Relaxed point defects in PbSnP2S6 (P21)

Each is one defect in a periodic cell, named by the atoms that it adds and removes. Nearby atoms may have rearranged, and its site needn't be the most stable one. Unless it was free, the lattice is the bulk crystal's, which may come from another functional.

Sn in place of one P atom (P11Pb6S36Sn7, charge +2, atomic moments summing to 0.7 μB), loosely relaxed in r2SCAN:
60
Lattice="6.6479 7.6297 0.01 6.4457 0 9.3994 6.8502 -7.6297 -9.3793" pbc="T T T"
S 7.223 -5.425 -6.875
S 12.831 -1.483 -6.637
P 11.393 -0.062 -6.524
Pb 11.983 -4.008 -5.094
S 9.132 -3.092 -5.066
Pb 5.28 -4.131 -5.001
Pb 8.264 -0.115 -4.94
Pb 14.652 -0.188 -4.687
S 11.173 0.686 -4.656
P 8.412 -3.545 -3.241
S 7.356 -5.253 -2.985
S 6.918 -2.003 -2.95
P 8.783 3.73 -2.882
S 7.378 2.278 -2.736
S 12.866 -1.573 -2.592
S 9.911 -3.544 -1.875
S 10.465 3.162 -1.892
S 2.691 -0.794 -1.764
S 15.963 -0.745 -1.834
P 14.567 -2.224 -1.732
P 7.955 5.394 -1.654
S 9.522 -0.128 -1.237
Sn 7.579 -1.381 -0.66
S 12.177 -6.761 -0.252
Sn 15.291 2.286 -0.27
Sn 17.818 -1.796 -0.17
S 5.685 0.374 -0.187
Sn 8.804 2.123 -0.067
S 14.352 -3.052 0.107
Sn 11.523 -1.7 0.104
S 12.511 0.82 0.056
S 7.727 4.593 0.213
Sn 10.927 5.358 0.6
S 7.261 -3.268 0.689
S 4.155 2.856 1.509
P 11.957 -6.022 1.617
P 5.483 1.364 1.671
S 10.55 -4.566 1.766
P 12.064 1.485 1.896
S 10.481 2.825 1.941
S 16.136 -0.613 1.951
S 2.763 -0.58 2.089
S 9.574 -0.868 2.235
S 7.209 1.957 2.512
S 12.727 -1.552 2.908
S 13.625 2.226 2.913
S 5.774 -1.633 2.977
P 4.488 -0.084 3.047
P 11.235 -0.191 3.117
S 8.847 4.589 4.555
S 8.88 -3.128 4.682
S 4.214 0.833 4.8
Pb 8.094 -0.21 4.889
Pb 11.801 3.597 4.948
S 10.961 0.569 4.958
P 8.507 3.783 6.359
S 7.084 2.345 6.465
S 12.678 5.95 6.818
S 10.156 3.157 7.374
Sn 8.183 1.907 9.156

Sn in place of one P atom (P11Pb6S36Sn7, charge -2, atomic moments summing to 0.6 μB), relaxed in r2SCAN:
60
Lattice="6.6479 7.6297 0.01 6.4457 0 9.3994 6.8502 -7.6297 -9.3793" pbc="T T T"
P 5.671 -6.235 -7.657
S 7.362 -5.539 -6.796
S 12.939 -1.664 -6.517
P 11.506 -0.245 -6.384
Pb 5.441 -3.836 -4.691
S 9.052 -3.111 -4.743
Pb 8.067 -0.374 -4.718
Pb 12.001 -4.005 -4.631
S 11.227 0.539 -4.585
Pb 14.664 -0.172 -4.478
S 5.948 -1.443 -3.285
P 8.778 3.83 -3.074
P 8.623 -3.816 -2.864
S 13.935 2.252 -2.908
S 7.418 2.352 -2.936
S 12.981 -1.665 -2.607
S 10.514 3.232 -2.186
S 10.363 -4.451 -1.965
S 2.723 -0.705 -1.881
S 9.3 -0.627 -1.767
P 7.994 5.439 -1.753
P 14.638 -2.331 -1.654
S 16.046 -0.875 -1.728
Sn 7.328 -2.097 -1.355
Sn 9.211 1.65 -0.263
S 12.368 -6.982 -0.12
S 5.638 0.751 -0.051
S 12.026 1.011 -0.143
Sn 10.663 -2.162 -0.009
Sn 18.032 -1.897 0.007
Sn 4.289 -1.826 0.076
Sn 2.078 1.969 0.118
S 7.877 4.647 0.069
S 14.304 -3.153 0.161
Sn 15.384 1.938 0.203
S 8.275 -3.192 0.706
P 11.964 1.718 1.729
S 10.675 -4.806 1.839
P 5.369 1.582 1.76
S 3.926 3.026 1.843
S 10.619 3.205 1.925
S 16.297 -0.823 2.002
S 9.395 -0.455 2.001
S 2.843 -0.653 2.07
S 12.484 -1.4 2.748
S 13.702 2.093 2.675
S 6.996 2.254 2.729
S 5.95 -1.478 2.881
P 11.115 0.079 2.925
P 4.533 -0.046 3.022
S 8.899 -2.995 4.499
S 8.944 4.555 4.649
Pb 7.892 -0.087 4.657
S 10.724 0.896 4.729
Pb 11.813 3.655 4.669
S 4.197 0.735 4.84
P 8.613 3.697 6.438
S 7.149 2.296 6.505
S 12.716 6.028 6.764
S 10.274 3.064 7.378

Sn in place of one S atom (P12Pb6S35Sn7, charge +2), loosely relaxed in r2SCAN:
60
Lattice="6.6479 7.6297 0.01 6.4457 0 9.3994 6.8502 -7.6297 -9.3793" pbc="T T T"
S 7.197 -5.497 -6.691
S 12.755 -1.493 -6.493
P 11.154 -0.16 -6.462
Pb 12.033 -3.93 -4.896
S 9.168 -2.986 -4.785
Pb 14.691 -0.176 -4.789
Pb 5.377 -4.167 -4.67
S 11.034 0.755 -4.598
Pb 8.197 0.057 -4.301
P 8.836 -3.786 -2.988
P 8.831 3.79 -2.922
S 7.456 -5.263 -2.825
S 12.932 -1.583 -2.754
S 7.35 2.395 -2.734
S 6.276 -1.605 -2.536
S 10.528 -4.357 -1.987
S 10.473 3.152 -1.94
P 14.531 -2.278 -1.779
P 7.99 -2.194 -1.684
S 2.765 -0.735 -1.734
S 9.371 -0.71 -1.729
P 8.015 5.42 -1.653
S 15.952 -0.842 -1.564
Sn 1.929 1.777 -0.155
Sn 15.535 2.186 -0.198
S 12.287 -6.883 -0.083
S 5.683 0.768 -0.081
S 14.046 -3.137 0.04
Sn 4.657 -1.793 0.04
S 12.436 0.579 -0.013
Sn 8.571 1.95 -0.035
S 7.867 -3.016 0.191
Sn 10.998 -2.07 0.19
S 7.693 4.614 0.187
Sn 14.604 -0.64 1.135
P 11.958 -6.161 1.783
S 10.577 -4.631 1.829
P 12.102 1.537 1.779
P 5.356 1.564 1.754
S 3.939 2.994 1.824
S 10.714 2.981 1.774
S 2.899 -0.687 2.033
S 9.534 -0.642 2.111
S 7.077 2.204 2.648
S 13.821 2.109 2.671
S 5.991 -1.514 2.91
S 12.634 -1.555 2.955
P 4.557 -0.071 3.036
P 11.239 -0.062 3.047
S 8.903 -3.062 4.649
Pb 7.906 -0.094 4.619
Pb 11.78 3.639 4.592
S 8.969 4.525 4.623
S 4.268 0.71 4.847
S 10.944 0.726 4.862
P 8.623 3.723 6.442
S 7.206 2.286 6.56
S 12.737 6.039 6.862
S 10.265 3.146 7.472
Sn 11.418 5.581 9.231

Sn in place of one S atom (P12Pb6S35Sn7, charge +4), loosely relaxed in r2SCAN:
60
Lattice="6.6479 7.6297 0.01 6.4457 0 9.3994 6.8502 -7.6297 -9.3793" pbc="T T T"
S 7.324 -5.308 -6.712
S 12.476 -1.613 -6.638
P 11.784 0.132 -6.211
Pb 12.01 -4.073 -4.768
S 9.167 -3.007 -4.774
Pb 5.327 -3.996 -4.577
Pb 15.001 -0.097 -4.476
S 11.036 0.731 -4.525
Pb 7.686 0.051 -4.298
P 8.817 -3.803 -2.995
P 8.773 3.776 -2.894
S 7.438 -5.29 -2.821
S 12.84 -1.642 -2.69
S 7.244 2.445 -2.679
S 6.229 -1.663 -2.514
S 10.518 -4.375 -1.989
S 10.424 3.126 -1.937
P 14.508 -2.291 -1.781
S 9.308 -0.701 -1.766
P 7.977 -2.233 -1.664
S 15.914 -0.811 -1.729
S 2.737 -0.742 -1.702
P 7.968 5.429 -1.64
Sn 11.114 -2.022 -0.209
S 12.39 -6.781 -0.058
S 5.633 0.74 -0.074
Sn 1.927 1.641 -0.076
Sn 15.551 2.209 -0.111
S 12.571 0.571 -0.025
Sn 8.5 1.953 0.009
S 14.165 -3.093 0.07
Sn 4.597 -1.837 0.079
S 7.823 -3.026 0.203
S 7.595 4.614 0.187
Sn 14.614 -0.66 1.221
P 12.12 -5.914 1.705
P 5.346 1.567 1.75
P 12.129 1.53 1.76
S 10.716 2.941 1.751
S 3.957 3.015 1.836
S 10.637 -4.55 1.864
S 2.848 -0.685 2.048
S 9.578 -0.699 2.098
S 13.83 2.11 2.683
S 7.07 2.167 2.658
S 12.716 -1.575 2.941
S 5.962 -1.513 2.916
P 4.528 -0.075 3.002
P 11.269 -0.099 2.985
Pb 7.998 -0.164 4.528
Pb 11.774 3.686 4.597
S 8.916 4.558 4.59
S 8.875 -3.11 4.659
S 11.084 0.663 4.845
S 4.232 0.694 4.858
P 8.593 3.733 6.405
S 7.249 2.243 6.54
S 12.719 6.079 6.825
S 10.28 3.159 7.403
Sn 11.223 5.318 8.936

Sn in place of one S atom (P12Pb6S35Sn7, charge +6), loosely relaxed in r2SCAN:
60
Lattice="6.6479 7.6297 0.01 6.4457 0 9.3994 6.8502 -7.6297 -9.3793" pbc="T T T"
S 11.018 -1.801 -7.473
S 7.372 -5.516 -6.942
P 11.504 -0.054 -6.693
S 9.104 -2.956 -4.816
S 11.194 0.34 -4.841
Pb 12.272 -4.166 -4.496
Pb 15.06 -0.024 -4.518
Pb 5.299 -3.912 -4.349
Pb 7.834 -0.068 -4.341
P 8.84 -3.747 -3.035
P 8.777 3.656 -2.866
S 7.456 -5.245 -2.823
S 13.039 -1.52 -2.798
S 7.257 2.323 -2.667
S 6.22 -1.617 -2.555
S 10.522 -4.315 -2.009
S 10.474 3.007 -1.995
P 7.976 -2.191 -1.697
P 14.56 -2.188 -1.687
S 9.299 -0.639 -1.746
P 7.962 5.374 -1.671
S 2.781 -0.903 -1.61
S 16.003 -0.686 -1.548
S 12.453 -6.884 -0.371
Sn 15.445 2.209 -0.188
S 12.376 0.639 -0.029
S 5.675 0.731 0.019
Sn 8.329 1.663 0.032
S 14.074 -2.98 0.106
Sn 10.945 -1.964 0.107
S 7.132 4.738 0.115
S 7.832 -2.967 0.18
Sn 4.774 -2.038 0.228
Sn 2.277 1.512 0.392
Sn 14.423 -0.568 1.271
P 12.161 -6.051 1.457
S 10.703 -4.687 1.719
P 12.019 1.631 1.755
S 10.609 3.042 1.811
P 5.429 1.518 1.884
S 3.931 2.85 2.048
S 2.975 -0.756 2.084
S 9.473 -0.609 2.098
S 7.13 2.194 2.734
S 13.747 2.17 2.654
S 6.098 -1.576 2.917
S 12.545 -1.539 2.951
P 11.179 0.006 3.01
P 4.667 -0.164 3.089
Pb 11.948 3.696 4.564
S 8.836 -3.184 4.689
Pb 8.148 -0.103 4.735
S 9.156 4.732 4.749
S 4.371 0.608 4.94
S 10.976 0.717 4.873
S 7.543 2.337 6.6
P 8.804 3.911 6.551
S 12.835 6.089 6.58
S 10.429 3.52 7.779
Sn 11.362 5.832 8.662

Sn in place of one S atom (P12Pb6S35Sn7, charge -2), relaxed in r2SCAN:
60
Lattice="6.6479 7.6297 0.01 6.4457 0 9.3994 6.8502 -7.6297 -9.3793" pbc="T T T"
Sn 7.572 -5.045 -6.528
S 12.819 -1.434 -6.509
P 11.347 -0.042 -6.428
Pb 5.398 -3.911 -4.788
Pb 14.707 0.137 -4.809
Pb 12.269 -3.896 -4.726
S 9.306 -3.008 -4.691
Pb 8.162 -0.185 -4.62
S 11.026 0.758 -4.606
P 8.701 3.716 -2.985
S 7.341 -5.234 -2.861
P 8.839 -3.872 -2.919
S 7.287 2.264 -2.889
S 12.87 -1.686 -2.607
S 6.331 -1.616 -2.634
S 10.363 3.105 -2.013
S 10.443 -4.557 -1.927
P 14.6 -2.281 -1.759
S 2.669 -0.847 -1.764
S 15.959 -0.78 -1.841
P 7.998 -2.242 -1.673
S 9.402 -0.787 -1.745
P 7.915 5.322 -1.677
S 12.092 -6.9 -0.154
S 5.673 0.697 -0.133
S 12.215 0.727 -0.109
Sn 4.596 -1.804 0.039
Sn 17.705 -1.746 -0.025
Sn 8.758 1.977 0.001
S 7.688 -3.063 0.147
S 14.363 -3.057 0.123
Sn 11.304 -1.878 0.078
Sn 15.36 1.978 0.054
S 7.621 4.494 0.139
Sn 2.009 2.036 0.319
P 11.957 -6.04 1.701
P 5.417 1.538 1.687
P 11.981 1.548 1.723
S 10.455 -4.626 1.826
S 10.588 3.025 1.78
S 4.082 3.054 1.762
S 2.914 -0.678 1.966
S 9.497 -0.694 2.024
S 16.1 -0.733 2.079
S 7.11 2.137 2.616
S 13.672 2.168 2.62
S 5.964 -1.514 2.905
S 12.583 -1.514 2.885
P 4.564 -0.062 2.973
P 11.149 -0.074 2.993
S 8.825 4.476 4.527
S 8.722 -3.071 4.6
Pb 7.88 -0.211 4.846
S 10.836 0.71 4.816
S 4.223 0.766 4.761
Pb 11.735 3.635 4.774
P 8.589 3.712 6.361
S 7.146 2.292 6.517
S 12.692 5.999 6.786
S 10.312 3.185 7.251

Sn in place of one S atom (P12Pb6S35Sn7, charge -4), loosely relaxed in r2SCAN:
60
Lattice="6.6479 7.6297 0.01 6.4457 0 9.3994 6.8502 -7.6297 -9.3793" pbc="T T T"
S 7.251 -5.527 -6.894
S 12.775 -1.537 -6.526
P 11.352 -0.085 -6.463
Sn 9.019 -3.045 -5.321
Pb 6.018 -3.798 -4.799
Pb 14.804 -0.21 -4.671
S 11.052 0.709 -4.667
Pb 11.981 -3.697 -4.633
Pb 8.191 -0.319 -4.494
P 8.784 -3.931 -2.976
P 8.758 3.809 -2.928
S 7.318 2.406 -2.776
S 14.045 2.203 -2.654
S 6.217 -1.72 -2.553
S 12.847 -1.657 -2.537
S 10.549 -4.407 -1.939
S 10.4 3.165 -1.943
S 15.947 -0.78 -1.757
P 7.932 -2.352 -1.651
P 14.579 -2.277 -1.667
S 9.308 -0.857 -1.695
S 2.757 -0.767 -1.741
P 7.969 5.431 -1.649
S 12.253 -6.895 -0.188
Sn 11.072 -2.428 -0.199
Sn 4.644 -2.009 -0.111
S 5.673 0.604 -0.131
Sn 17.87 -1.777 -0.008
S 12.237 0.862 -0.028
Sn 2.1 1.957 -0.01
Sn 8.702 1.989 0.074
Sn 15.057 1.975 0.079
S 7.517 -3.098 0.211
S 14.368 -3.109 0.169
S 7.644 4.584 0.162
P 11.943 -6.091 1.644
S 10.592 -4.579 1.731
P 5.398 1.478 1.668
S 4.03 2.975 1.696
P 11.937 1.644 1.769
S 16.159 -0.634 1.887
S 10.507 3.092 1.861
S 2.826 -0.677 2.096
S 9.42 -0.608 2.173
S 7.095 2.122 2.55
S 13.621 2.299 2.687
S 5.941 -1.548 2.932
S 12.614 -1.357 2.977
P 4.531 -0.093 3.001
P 11.124 0.006 3.046
Pb 7.896 -0.176 4.644
S 8.926 4.603 4.639
S 8.872 -3.026 4.652
S 4.263 0.745 4.797
Pb 11.867 3.62 4.767
S 10.816 0.831 4.869
P 8.567 3.745 6.433
S 7.186 2.3 6.537
S 12.741 6.089 6.832
S 10.254 3.19 7.4

Sn in place of one S atom (P12Pb6S35Sn7, charge +3, atomic moments summing to 0.6 μB), loosely relaxed in r2SCAN:
60
Lattice="6.6479 7.6297 0.01 6.4457 0 9.3994 6.8502 -7.6297 -9.3793" pbc="T T T"
S 7.273 -5.452 -6.671
S 12.717 -1.529 -6.484
P 11.359 -0.052 -6.379
Pb 11.977 -4.031 -4.876
S 9.147 -3.002 -4.774
Pb 14.727 -0.123 -4.723
Pb 5.349 -4.102 -4.646
S 10.98 0.761 -4.58
Pb 7.909 0.036 -4.287
P 8.816 -3.802 -2.982
P 8.802 3.786 -2.906
S 7.444 -5.285 -2.816
S 12.877 -1.611 -2.66
S 7.296 2.423 -2.695
S 6.264 -1.626 -2.52
S 10.522 -4.361 -1.984
S 10.451 3.147 -1.936
P 14.54 -2.27 -1.751
P 7.982 -2.223 -1.657
S 2.736 -0.734 -1.71
S 9.345 -0.713 -1.745
S 15.942 -0.802 -1.642
P 7.979 5.424 -1.644
Sn 11.169 -2.019 -0.164
Sn 1.848 1.627 -0.151
S 12.375 -6.846 -0.072
S 5.646 0.75 -0.068
Sn 15.564 2.228 -0.119
S 12.565 0.583 -0.008
Sn 8.542 1.965 -0.018
S 14.155 -3.099 0.09
Sn 4.622 -1.811 0.095
S 7.817 -3.024 0.21
S 7.635 4.609 0.186
Sn 14.655 -0.631 1.192
P 12.054 -6.058 1.747
S 10.678 -4.555 1.813
P 12.145 1.532 1.786
P 5.335 1.571 1.756
S 3.947 3.02 1.831
S 10.74 2.952 1.761
S 2.852 -0.685 2.021
S 9.607 -0.708 2.096
S 13.855 2.106 2.696
S 7.063 2.18 2.661
S 5.937 -1.495 2.946
S 12.744 -1.549 2.977
P 4.503 -0.053 3.03
P 11.286 -0.096 3.017
Pb 8.01 -0.132 4.526
Pb 11.753 3.668 4.633
S 8.925 4.554 4.607
S 8.891 -3.086 4.655
S 4.132 0.724 4.843
S 11.031 0.683 4.853
P 8.607 3.747 6.428
S 7.245 2.266 6.562
S 12.719 6.065 6.835
S 10.295 3.185 7.419
Sn 11.253 5.403 9.014

Sn in place of one S atom (P12Pb6S35Sn7, charge +1, atomic moments summing to 0.5 μB), loosely relaxed in r2SCAN:
60
Lattice="6.6479 7.6297 0.01 6.4457 0 9.3994 6.8502 -7.6297 -9.3793" pbc="T T T"
S 7.206 -5.467 -6.734
S 12.705 -1.492 -6.492
P 11.182 -0.094 -6.492
Pb 11.951 -3.926 -4.812
S 9.091 -2.972 -4.805
Pb 14.686 -0.153 -4.804
Pb 5.386 -4.131 -4.695
S 10.983 0.762 -4.625
Pb 8.135 -0.023 -4.274
P 8.819 -3.812 -2.994
S 7.435 -5.297 -2.879
P 8.819 3.756 -2.924
S 12.964 -1.552 -2.743
S 7.336 2.37 -2.743
S 6.242 -1.642 -2.542
S 10.524 -4.367 -2.056
S 10.469 3.128 -1.95
S 2.777 -0.769 -1.751
P 14.543 -2.277 -1.749
P 7.955 -2.245 -1.662
S 9.337 -0.748 -1.735
P 8.033 5.403 -1.665
S 15.996 -0.872 -1.514
S 12.268 -6.866 -0.117
S 12.39 0.637 -0.05
S 5.66 0.772 -0.082
Sn 1.933 1.886 -0.132
Sn 15.484 2.057 -0.115
S 14.064 -3.176 0.033
Sn 8.635 1.936 0.036
Sn 4.698 -1.8 0.051
S 7.757 -3.033 0.183
Sn 11.12 -1.944 0.157
S 7.707 4.606 0.183
Sn 15.071 -0.719 1.459
P 11.962 -6.112 1.734
P 12.076 1.517 1.741
S 10.587 -4.596 1.797
P 5.356 1.567 1.754
S 3.946 3.01 1.82
S 10.696 2.997 1.806
S 2.893 -0.691 2.043
S 9.506 -0.644 2.086
S 7.067 2.221 2.649
S 13.772 2.118 2.684
S 5.997 -1.495 2.9
S 12.613 -1.525 2.953
P 4.547 -0.069 3.028
P 11.208 -0.059 3.035
Pb 11.854 3.629 4.542
S 8.879 -3.081 4.647
S 8.981 4.567 4.616
Pb 7.938 -0.109 4.667
S 4.248 0.725 4.838
S 10.886 0.76 4.842
P 8.626 3.75 6.419
S 7.223 2.291 6.494
S 12.745 6.024 6.863
S 10.25 3.157 7.478
Sn 11.419 5.541 9.215

Sn in place of one S atom (P12Pb6S35Sn7, charge +5, atomic moments summing to 0.6 μB), loosely relaxed in r2SCAN:
60
Lattice="6.6479 7.6297 0.01 6.4457 0 9.3994 6.8502 -7.6297 -9.3793" pbc="T T T"
S 10.117 -1.124 -7.191
S 7.319 -5.35 -6.738
P 11.453 0.051 -6.238
Pb 12.256 -4.075 -4.747
S 9.195 -3.056 -4.742
Pb 15.019 -0.115 -4.533
S 10.986 0.837 -4.481
Pb 5.392 -3.965 -4.345
Pb 8.09 -0.098 -4.262
P 8.888 -3.883 -2.978
P 8.861 3.744 -2.906
S 7.51 -5.37 -2.76
S 12.993 -1.533 -2.792
S 7.391 2.342 -2.743
S 6.322 -1.702 -2.5
S 10.594 -4.478 -1.98
P 14.641 -2.163 -1.85
S 16.151 -0.801 -1.949
S 10.545 3.158 -1.945
S 2.748 -0.762 -1.702
S 9.393 -0.787 -1.705
P 8.061 -2.308 -1.647
P 8.03 5.376 -1.643
Sn 15.699 2.061 -0.206
S 12.316 0.649 -0.086
S 5.714 0.785 -0.114
S 12.444 -6.953 -0.026
Sn 4.645 -1.836 0.018
S 14.36 -2.757 0.099
Sn 8.461 1.929 0.057
S 7.971 -3.17 0.207
Sn 10.923 -2.082 0.195
S 7.634 4.581 0.186
Sn 2.048 1.619 0.469
Sn 14.341 -0.356 1.16
P 12.131 -6.07 1.71
P 5.428 1.584 1.72
S 10.614 -4.693 1.78
P 12.033 1.595 1.753
S 4.028 3.046 1.818
S 10.699 3.044 1.832
S 2.928 -0.622 1.987
S 9.556 -0.693 2.118
S 13.861 1.967 2.582
S 7.143 2.183 2.631
S 5.996 -1.514 2.915
S 12.72 -1.519 2.855
P 11.247 -0.051 3.022
P 4.63 -0.04 2.989
S 8.952 -3.124 4.647
S 8.931 4.539 4.569
Pb 8.01 -0.18 4.762
S 4.324 0.778 4.812
Pb 11.762 3.69 4.789
S 11.023 0.644 4.871
P 8.606 3.73 6.398
S 7.184 2.309 6.511
S 12.796 6.01 6.77
S 10.307 3.111 7.327
Sn 11.216 5.293 8.868

Sn in place of one S atom (P12Pb6S35Sn7, charge -1, atomic moments summing to 0.5 μB), loosely relaxed in r2SCAN:
60
Lattice="6.6479 7.6297 0.01 6.4457 0 9.3994 6.8502 -7.6297 -9.3793" pbc="T T T"
Sn 7.624 -5.133 -6.544
S 12.844 -1.411 -6.534
P 11.355 -0.036 -6.443
Pb 12.229 -3.925 -4.749
S 9.212 -3.039 -4.734
Pb 5.363 -4.016 -4.641
Pb 8.113 -0.184 -4.62
Pb 14.713 -0.054 -4.594
S 11.035 0.746 -4.61
P 8.725 3.712 -2.99
P 8.818 -3.875 -2.928
S 7.29 2.28 -2.912
S 7.342 -5.268 -2.81
S 12.9 -1.651 -2.649
S 6.302 -1.625 -2.637
S 10.454 -4.526 -1.972
S 10.371 3.08 -2.006
S 2.667 -0.832 -1.781
S 9.372 -0.786 -1.768
S 15.97 -0.776 -1.817
P 14.599 -2.275 -1.749
P 7.974 -2.247 -1.684
P 7.932 5.32 -1.686
S 12.087 -6.875 -0.18
S 5.665 0.702 -0.137
S 12.215 0.725 -0.106
Sn 17.774 -1.747 -0.009
S 7.682 -3.053 0.147
S 14.355 -3.054 0.107
Sn 4.564 -1.79 0.057
Sn 11.204 -1.836 0.109
Sn 8.752 1.965 0.053
Sn 15.369 2.003 0.072
S 7.65 4.503 0.136
Sn 2.059 2.028 0.234
P 11.944 -6.031 1.677
P 11.987 1.541 1.725
P 5.424 1.551 1.679
S 4.103 3.081 1.731
S 10.485 -4.59 1.835
S 10.585 3.014 1.809
S 9.504 -0.697 2.023
S 2.879 -0.617 1.974
S 16.118 -0.721 2.055
S 7.121 2.144 2.607
S 13.681 2.168 2.618
S 5.932 -1.504 2.893
S 12.591 -1.521 2.898
P 11.167 -0.085 3.002
P 4.551 -0.036 2.971
S 8.806 4.566 4.529
S 8.791 -3.067 4.598
Pb 7.874 -0.231 4.849
S 10.833 0.711 4.811
S 4.217 0.788 4.766
Pb 11.772 3.634 4.753
P 8.588 3.743 6.351
S 7.154 2.31 6.485
S 12.703 5.98 6.771
S 10.307 3.189 7.227

Sn in place of one S atom (P12Pb6S35Sn7, charge -3, atomic moments summing to 0.4 μB), loosely relaxed in r2SCAN:
60
Lattice="6.6479 7.6297 0.01 6.4457 0 9.3994 6.8502 -7.6297 -9.3793" pbc="T T T"
S 7.256 -5.543 -6.882
S 12.761 -1.533 -6.523
P 11.332 -0.082 -6.443
Sn 8.986 -3.04 -5.277
Pb 5.998 -3.817 -4.85
Pb 11.92 -3.767 -4.734
Pb 14.812 -0.202 -4.691
S 11.04 0.723 -4.651
Pb 8.17 -0.28 -4.506
P 8.79 -3.914 -2.926
P 8.774 3.809 -2.925
S 7.332 2.405 -2.767
S 12.851 -1.644 -2.563
S 14.055 2.219 -2.649
S 6.232 -1.7 -2.543
S 10.507 -4.427 -1.877
S 10.41 3.178 -1.927
P 14.569 -2.279 -1.68
S 2.745 -0.758 -1.743
S 9.31 -0.842 -1.678
S 15.948 -0.793 -1.749
P 7.966 5.427 -1.654
P 7.931 -2.337 -1.617
S 12.261 -6.923 -0.172
Sn 11.134 -2.314 -0.211
Sn 4.637 -1.963 -0.107
S 5.668 0.636 -0.13
Sn 17.868 -1.803 -0.014
S 12.254 0.856 -0.041
Sn 2.086 1.939 -0.021
Sn 8.695 2.017 0.045
S 14.31 -3.121 0.148
Sn 15.04 1.937 0.099
S 7.556 -3.083 0.243
S 7.658 4.596 0.167
P 11.944 -6.108 1.654
P 5.397 1.485 1.68
S 4.018 2.973 1.718
S 10.611 -4.594 1.761
P 11.943 1.641 1.761
S 16.141 -0.641 1.904
S 10.521 3.092 1.851
S 2.839 -0.685 2.078
S 9.438 -0.62 2.152
S 7.094 2.124 2.562
S 13.634 2.286 2.675
S 5.949 -1.545 2.933
S 12.635 -1.36 2.942
P 4.535 -0.097 2.999
P 11.139 -0.003 3.027
Pb 7.936 -0.188 4.644
S 8.914 4.594 4.63
S 8.886 -3.034 4.651
S 4.24 0.733 4.798
Pb 11.878 3.634 4.772
S 10.839 0.81 4.856
P 8.561 3.739 6.425
S 7.185 2.293 6.535
S 12.731 6.066 6.822
S 10.251 3.191 7.397

P in place of one Pb atom (P13Pb5S36Sn6, charge +1), loosely relaxed in r2SCAN:
60
Lattice="6.6479 7.6297 0.01 6.4457 0 9.3994 6.8502 -7.6297 -9.3793" pbc="T T T"
S 10.714 -4.527 -7.528
S 7.246 -5.405 -6.822
S 12.766 -1.502 -6.573
P 11.377 -0.043 -6.443
Pb 5.236 -4.127 -4.83
S 8.919 -2.845 -4.744
Pb 12.16 -4.025 -4.586
Pb 14.68 -0.221 -4.589
S 11.083 0.715 -4.617
P 8.228 -0.899 -3.993
S 7.288 -5.337 -2.974
P 8.774 3.729 -3.003
P 8.745 -3.983 -2.944
S 6.445 -1.555 -2.89
S 7.367 2.298 -2.883
S 12.924 -1.638 -2.695
S 10.48 -4.526 -2.174
S 9.311 -0.842 -2.106
S 10.459 3.14 -2.061
S 2.728 -0.771 -1.862
S 15.964 -0.773 -1.768
P 7.993 5.386 -1.754
P 7.943 -2.358 -1.665
P 14.588 -2.258 -1.728
S 12.279 -6.853 -0.163
S 12.309 0.728 -0.112
S 5.409 0.829 -0.116
Sn 17.921 -1.776 0.047
Sn 8.693 2.077 -0.002
S 14.272 -3.085 0.097
S 7.584 -2.94 0.143
Sn 2.216 1.883 0.08
S 7.757 4.618 0.111
Sn 4.457 -1.792 0.297
Sn 11.58 -1.957 0.401
Sn 15.218 1.628 0.423
P 12.019 -6.06 1.667
P 11.992 1.595 1.69
P 5.289 1.651 1.726
S 10.572 -4.613 1.781
S 10.563 3.033 1.773
S 16.154 -0.642 1.934
S 2.796 -0.561 2.02
S 9.502 -0.641 2
S 7.023 2.242 2.561
S 13.694 2.233 2.576
S 5.87 -1.455 2.841
S 12.596 -1.483 2.841
P 4.496 0.02 3.015
P 11.162 -0.027 2.97
S 8.85 -3.079 4.557
S 8.908 4.604 4.576
Pb 8.015 -0.196 4.774
S 10.889 0.703 4.811
S 4.176 0.763 4.833
Pb 11.89 3.664 4.876
P 8.588 3.766 6.377
S 7.178 2.304 6.453
S 12.729 5.999 6.734
S 10.255 3.152 7.334

P in place of one Pb atom (P13Pb5S36Sn6, charge -1), loosely relaxed in r2SCAN:
60
Lattice="6.6479 7.6297 0.01 6.4457 0 9.3994 6.8502 -7.6297 -9.3793" pbc="T T T"
S 7.255 -5.407 -6.736
S 12.837 -1.514 -6.521
P 11.408 -0.069 -6.372
Pb 12.025 -4.051 -4.821
S 9.269 -3.31 -4.841
Pb 5.324 -4.177 -4.726
Pb 14.623 -0.165 -4.57
P 7.223 -0.45 -4.518
S 11.198 0.683 -4.537
P 8.863 -3.976 -3.023
P 8.76 3.799 -2.979
S 7.348 -5.33 -2.862
S 6.356 -1.529 -2.824
S 7.362 2.372 -2.829
S 12.938 -1.652 -2.588
S 10.455 3.208 -2.037
S 10.452 -4.573 -1.931
P 8.046 -2.282 -1.839
S 9.443 -0.823 -1.847
S 2.704 -0.725 -1.804
P 14.642 -2.261 -1.663
S 15.998 -0.76 -1.748
P 7.972 5.424 -1.702
S 12.322 -6.872 -0.083
Sn 11.194 -1.843 -0.124
S 5.603 0.685 -0.134
S 12.225 0.734 -0.113
Sn 2.081 2.002 -0.073
Sn 8.676 2.016 -0.095
S 7.546 -3.039 -0.027
Sn 4.416 -1.846 0.146
Sn 17.841 -1.745 0.127
Sn 15.27 2.032 0.087
S 7.778 4.607 0.148
S 14.377 -3.071 0.171
P 12.023 -6.067 1.743
P 5.388 1.512 1.685
P 11.917 1.581 1.695
S 10.504 3.042 1.748
S 10.592 -4.619 1.842
S 4.012 2.998 1.781
S 9.509 -0.778 1.961
S 16.205 -0.656 2.031
S 2.828 -0.634 2.037
S 7.107 2.113 2.569
S 13.61 2.234 2.57
S 5.907 -1.564 2.832
P 4.537 -0.085 2.981
P 11.041 -0.006 3.011
S 12.712 -1.376 3.281
S 8.841 -3.031 4.585
S 8.905 4.587 4.619
S 10.561 0.895 4.737
Pb 11.901 3.558 4.697
Pb 7.797 -0.168 4.776
S 4.268 0.706 4.801
P 8.597 3.756 6.417
S 7.17 2.321 6.554
S 12.706 6.018 6.812
S 10.261 3.143 7.384
